Relaxed structures: Fd-3m NdPt2(110) on Fm-3m CdF2(110)

1 cell of NdPt2(110) on 2 of CdF2(110), with [1-10] along [001]; the film is strained by −1.7% and −1.7% in the plane and +2.1% along its normal. The learned potential PET-MAD placed the film on the substrate, for up to three pairs of terminations. DFT then relaxed up to 6 Å on each side of the interface, with the rest of the substrate held and the rest of the film rigid, and the same atoms of each slab alone.

The interface (20 Cd, 40 F, 10 Nd and 20 Pt atoms), relaxed in r2SCAN+rVV10:
90
Lattice="0 5.3784 0 -7.6063 0 0 0 0 48" pbc="T T F"
F -7.603 1.417 7.457
F -3.8 1.417 7.457
F -3.805 3.964 7.451
F -0.002 3.964 7.451
Cd -5.704 2.69 7.648
Cd -1.9 2.69 7.648
Cd -3.804 5.378 9.298
Cd -0.001 5.378 9.298
F -5.705 1.318 9.43
F -1.901 1.318 9.43
F -5.707 4.059 9.433
F -1.903 4.059 9.433
F -3.804 1.342 11.279
F -0.001 1.342 11.279
Cd -5.706 2.689 11.314
Cd -1.903 2.689 11.314
F -3.805 4.034 11.278
F -0.002 4.034 11.278
Cd -3.803 0 13.18
Cd 0 0 13.18
F -5.705 1.345 13.18
F -1.902 1.345 13.18
F -5.705 4.034 13.18
F -1.902 4.034 13.18
F -3.803 1.345 15.081
F 0 1.345 15.081
Cd -5.705 2.689 15.081
Cd -1.902 2.689 15.081
F -3.803 4.034 15.081
F 0 4.034 15.081
Cd -3.803 0 16.983
Cd 0 0 16.983
F -5.705 1.345 16.983
F -1.902 1.345 16.983
F -5.705 4.034 16.983
F -1.902 4.034 16.983
F -3.803 1.345 18.884
F 0 1.345 18.884
Cd -5.705 2.689 18.884
Cd -1.902 2.689 18.884
F -3.803 4.034 18.884
F 0 4.034 18.884
F -1.9 1.298 20.737
F -1.973 4.029 20.742
Cd -3.814 0.008 20.794
F -5.696 1.363 20.779
F -5.632 4.043 20.843
Cd -7.586 5.377 20.813
Cd -1.833 2.64 22.55
F -0.101 3.985 22.578
F -7.589 1.343 22.689
F -3.79 1.374 22.68
Cd -5.755 2.726 22.684
F -3.607 4.016 22.949
Cd -2.539 0.196 24.236
F -5.971 4.237 24.491
F -5.715 1.587 24.663
Cd -7.595 0.358 25.318
F -3.579 4.639 26.188
F -3.32 1.937 26.325
Nd -5.268 3.098 26.267
Nd -2.57 0.459 27.864
Pt -7.34 1.766 27.888
Pt -7.328 4.509 27.879
Pt -5.356 0.46 29.197
Pt -1.361 3.156 29.388
Nd -5.972 3.15 30.288
Pt -3.341 1.796 30.602
Pt -3.349 4.509 30.601
Nd -0.487 0.467 30.688
Pt -5.253 0.469 32.014
Pt -1.545 3.162 32.071
Nd -2.437 0.471 33.363
Pt -7.209 1.818 33.36
Nd -4.378 3.163 33.362
Pt -7.213 4.507 33.361
Pt -5.31 0.472 34.757
Pt -1.505 3.159 34.759
Pt -3.407 1.816 36.123
Pt -3.409 4.505 36.122
Nd -0.675 0.472 36.298
Nd -6.152 3.161 36.295
Pt -5.265 0.471 37.519
Pt -1.556 3.16 37.528
Pt -7.21 1.822 38.877
Pt -7.21 4.511 38.875
Nd -2.172 0.482 39.892
Nd -4.635 3.172 39.871
Pt -5.125 0.482 40.17
Pt -1.682 3.17 40.183

The strained slab of Fd-3m NdPt2(110) alone (10 Nd and 20 Pt atoms), relaxed in r2SCAN+rVV10:
30
Lattice="0 5.3784 0 -7.6063 0 0 0 0 25.92" pbc="T T F"
Nd -2.393 0.859 6.902
Nd -4.678 3.548 6.898
Pt -7.338 2.203 7.328
Pt -7.337 4.892 7.328
Pt -5.178 0.859 8.077
Pt -1.892 3.548 8.07
Pt -3.529 2.202 9.708
Pt -3.531 4.891 9.708
Nd -0.735 0.859 9.809
Nd -6.327 3.548 9.808
Pt -5.422 0.859 11.12
Pt -1.639 3.548 11.12
Nd -2.559 0.859 12.495
Pt -7.331 2.206 12.492
Nd -4.5 3.551 12.494
Pt -7.335 4.894 12.492
Pt -5.432 0.859 13.889
Pt -1.627 3.547 13.891
Pt -3.529 2.204 15.255
Pt -3.531 4.892 15.253
Nd -0.797 0.86 15.43
Nd -6.274 3.549 15.427
Pt -5.387 0.858 16.65
Pt -1.679 3.547 16.66
Pt -7.332 2.209 18.008
Pt -7.332 4.898 18.006
Nd -2.295 0.869 19.024
Nd -4.757 3.56 19.003
Pt -5.247 0.869 19.302
Pt -1.804 3.557 19.315

The interface (20 Cd, 40 F, 10 Nd and 20 Pt atoms), relaxed in r2SCAN+rVV10:
90
Lattice="0 5.3784 0 -7.6063 0 0 0 0 46.08" pbc="T T F"
F -7.603 1.417 6.546
F -3.8 1.417 6.546
F -3.805 3.964 6.54
F -0.002 3.964 6.54
Cd -5.704 2.69 6.737
Cd -1.9 2.69 6.737
Cd -3.804 5.378 8.387
Cd -0.001 5.378 8.387
F -5.705 1.318 8.519
F -1.901 1.318 8.519
F -5.707 4.059 8.522
F -1.903 4.059 8.522
F -3.804 1.342 10.367
F -0.001 1.342 10.367
Cd -5.706 2.689 10.403
Cd -1.903 2.689 10.403
F -3.805 4.034 10.367
F -0.002 4.034 10.367
Cd -3.803 0 12.268
Cd 0 0 12.268
F -5.705 1.345 12.268
F -1.902 1.345 12.268
F -5.705 4.034 12.268
F -1.902 4.034 12.268
F -3.803 1.345 14.17
F 0 1.345 14.17
Cd -5.705 2.689 14.17
Cd -1.902 2.689 14.17
F -3.803 4.034 14.17
F 0 4.034 14.17
Cd -3.803 0 16.071
Cd 0 0 16.071
F -5.705 1.345 16.071
F -1.902 1.345 16.071
F -5.705 4.034 16.071
F -1.902 4.034 16.071
F -3.803 1.345 17.973
F 0 1.345 17.973
Cd -5.705 2.689 17.973
Cd -1.902 2.689 17.973
F -3.803 4.034 17.973
F 0 4.034 17.973
Cd -3.803 0.006 19.8
F -5.782 4.118 19.831
F -1.857 4.09 19.757
Cd -0.001 0.084 19.896
F -1.99 1.402 20.031
F -5.545 1.451 19.955
F -3.756 4.17 21.567
F -7.414 1.412 21.797
Cd -5.671 2.885 21.769
Cd -1.989 2.851 21.767
F -0.176 4.157 21.762
F -3.876 1.857 22.725
F -5.792 4.308 23.431
Cd -0.218 0.14 23.647
F -1.248 2.378 23.778
F -3.4 4.933 24.294
Cd -3.054 1.731 24.857
F -5.974 2.224 25.359
Nd -5.13 4.385 25.575
Pt -0.802 4.735 26.078
Nd -7.585 1.91 27.011
Pt -2.866 3.185 27.188
Pt -3.004 0.528 27.319
Pt -4.917 1.956 28.552
Pt -1.247 4.563 28.756
Nd -4.25 4.619 29.688
Pt -6.903 0.604 29.963
Nd -2.111 1.923 29.977
Pt -6.87 3.264 29.978
Pt -4.976 1.908 31.369
Pt -1.11 4.608 31.409
Pt -3.023 0.575 32.718
Nd -0.192 1.92 32.72
Pt -3.027 3.264 32.719
Nd -5.858 4.607 32.721
Pt -1.095 4.607 34.082
Pt -4.913 1.916 34.17
Nd -2.075 1.917 35.511
Pt -6.834 0.578 35.573
Pt -6.842 3.251 35.568
Nd -4.17 4.607 35.624
Pt -1.177 4.605 36.818
Pt -5.285 1.923 37.37
Pt -3.084 0.596 38.156
Pt -3.087 3.249 38.159
Nd -0.353 1.925 38.627
Nd -5.527 4.612 38.965
Pt -0.793 4.615 39.447

The strained slab of Fd-3m NdPt2(110) alone (10 Nd and 20 Pt atoms), relaxed in r2SCAN+rVV10:
30
Lattice="0 5.3784 0 -7.6063 0 0 0 0 26.88" pbc="T T F"
Pt -0.904 4.652 6.804
Nd -0.418 1.963 7.781
Nd -5.793 4.653 7.755
Pt -3.113 0.627 8.125
Pt -3.116 3.298 8.123
Pt -5.244 1.961 8.963
Pt -1.207 4.648 9.421
Pt -6.855 0.617 10.662
Nd -2.092 1.957 10.738
Pt -6.86 3.294 10.663
Nd -4.079 4.646 10.707
Pt -4.935 1.957 12.034
Pt -1.101 4.647 12.114
Pt -3.036 0.614 13.448
Pt -3.04 3.303 13.449
Nd -0.205 1.959 13.451
Nd -5.871 4.645 13.452
Pt -1.108 4.646 14.813
Pt -4.926 1.955 14.9
Nd -2.088 1.956 16.242
Pt -6.848 0.616 16.304
Pt -6.855 3.29 16.299
Nd -4.183 4.645 16.354
Pt -1.19 4.644 17.549
Pt -5.298 1.961 18.101
Pt -3.097 0.635 18.887
Pt -3.1 3.288 18.889
Nd -0.366 1.964 19.357
Nd -5.541 4.651 19.695
Pt -0.806 4.653 20.178

The interface (20 Cd, 40 F, 10 Nd and 20 Pt atoms), relaxed in r2SCAN+rVV10:
90
Lattice="0 5.3784 0 -7.6063 0 0 0 0 46.08" pbc="T T F"
F -7.603 1.417 7.108
F -3.8 1.417 7.108
F -3.805 3.964 7.102
F -0.002 3.964 7.102
Cd -5.704 2.69 7.299
Cd -1.9 2.69 7.299
Cd -3.804 5.378 8.949
Cd -0.001 5.378 8.949
F -5.705 1.318 9.081
F -1.901 1.318 9.081
F -5.707 4.059 9.084
F -1.903 4.059 9.084
F -3.804 1.342 10.929
F -0.001 1.342 10.929
F -3.805 4.034 10.929
F -0.002 4.034 10.929
Cd -5.706 2.689 10.965
Cd -1.903 2.689 10.965
Cd -3.803 0 12.83
Cd 0 0 12.83
F -5.705 1.345 12.83
F -1.902 1.345 12.83
F -5.705 4.034 12.83
F -1.902 4.034 12.83
F -3.803 1.345 14.732
F 0 1.345 14.732
Cd -5.705 2.689 14.732
Cd -1.902 2.689 14.732
F -3.803 4.034 14.732
F 0 4.034 14.732
Cd -3.803 0 16.633
Cd 0 0 16.633
F -5.705 1.345 16.633
F -1.902 1.345 16.633
F -5.705 4.034 16.633
F -1.902 4.034 16.633
F -3.803 1.345 18.535
F 0 1.345 18.535
Cd -5.705 2.689 18.535
Cd -1.902 2.689 18.535
F -3.803 4.034 18.535
F 0 4.034 18.535
F -1.902 1.345 20.398
F -5.716 4.041 20.362
Cd -0.002 5.373 20.429
Cd -3.786 0.001 20.476
F -5.678 1.327 20.462
F -1.897 4.031 20.504
F -0.079 1.296 22.328
Cd -5.643 2.692 22.258
F -3.633 1.364 22.424
Cd -1.869 2.687 22.357
F -7.448 3.995 22.366
F -4.013 4.137 22.389
F -1.996 4.303 23.841
F -5.656 1.335 23.962
Cd -7.518 5.344 24.181
Cd -3.759 0.127 24.458
F -1.756 1.635 24.587
F -5.583 4.061 24.796
Pt -5.75 1.524 26.229
Pt -1.548 4.271 26.172
Nd -1.036 1.595 26.812
Nd -6.301 4.214 27.069
Pt -3.623 0.206 27.461
Pt -3.611 2.905 27.536
Pt -5.542 1.529 28.826
Pt -1.645 4.289 28.803
Nd -2.56 1.575 30.083
Nd -4.571 4.24 30.144
Pt -7.389 0.215 30.21
Pt -7.388 2.908 30.186
Pt -5.488 1.562 31.532
Pt -1.684 4.249 31.533
Pt -3.585 0.219 32.928
Nd -0.754 1.564 32.931
Pt -3.588 2.908 32.929
Nd -6.419 4.25 32.932
Pt -5.501 1.561 34.35
Pt -1.671 4.25 34.35
Nd -2.538 1.56 35.713
Nd -4.645 4.249 35.71
Pt -7.385 0.214 35.817
Pt -7.394 2.902 35.817
Pt -1.376 4.251 37.536
Pt -5.826 1.565 37.568
Pt -3.598 0.217 38.215
Pt -3.594 2.906 38.216
Nd -0.985 1.561 38.822
Nd -6.225 4.254 38.812

The strained slab of Fd-3m NdPt2(110) alone (10 Nd and 20 Pt atoms), relaxed in r2SCAN+rVV10:
30
Lattice="0 5.3784 0 -7.6063 0 0 0 0 26.88" pbc="T T F"
Nd -5.939 4.243 6.951
Pt -5.453 1.552 7.384
Pt -1.163 4.242 7.542
Nd -0.518 1.553 8.565
Pt -3.475 0.201 8.65
Pt -3.473 2.9 8.651
Pt -5.406 1.551 10.049
Pt -1.682 4.241 10.123
Nd -4.701 4.24 11.117
Nd -2.623 1.551 11.413
Pt -7.39 0.217 11.458
Pt -7.39 2.884 11.456
Pt -5.471 1.551 12.793
Pt -1.666 4.239 12.794
Pt -3.568 0.208 14.189
Nd -0.736 1.553 14.192
Pt -3.571 2.897 14.19
Nd -6.402 4.24 14.193
Pt -5.484 1.55 15.611
Pt -1.654 4.24 15.611
Nd -2.52 1.549 16.974
Nd -4.628 4.239 16.971
Pt -7.368 0.203 17.078
Pt -7.377 2.892 17.078
Pt -5.809 1.554 18.828
Pt -1.358 4.241 18.797
Pt -3.581 0.207 19.476
Pt -3.577 2.895 19.477
Nd -0.968 1.551 20.083
Nd -6.208 4.244 20.073
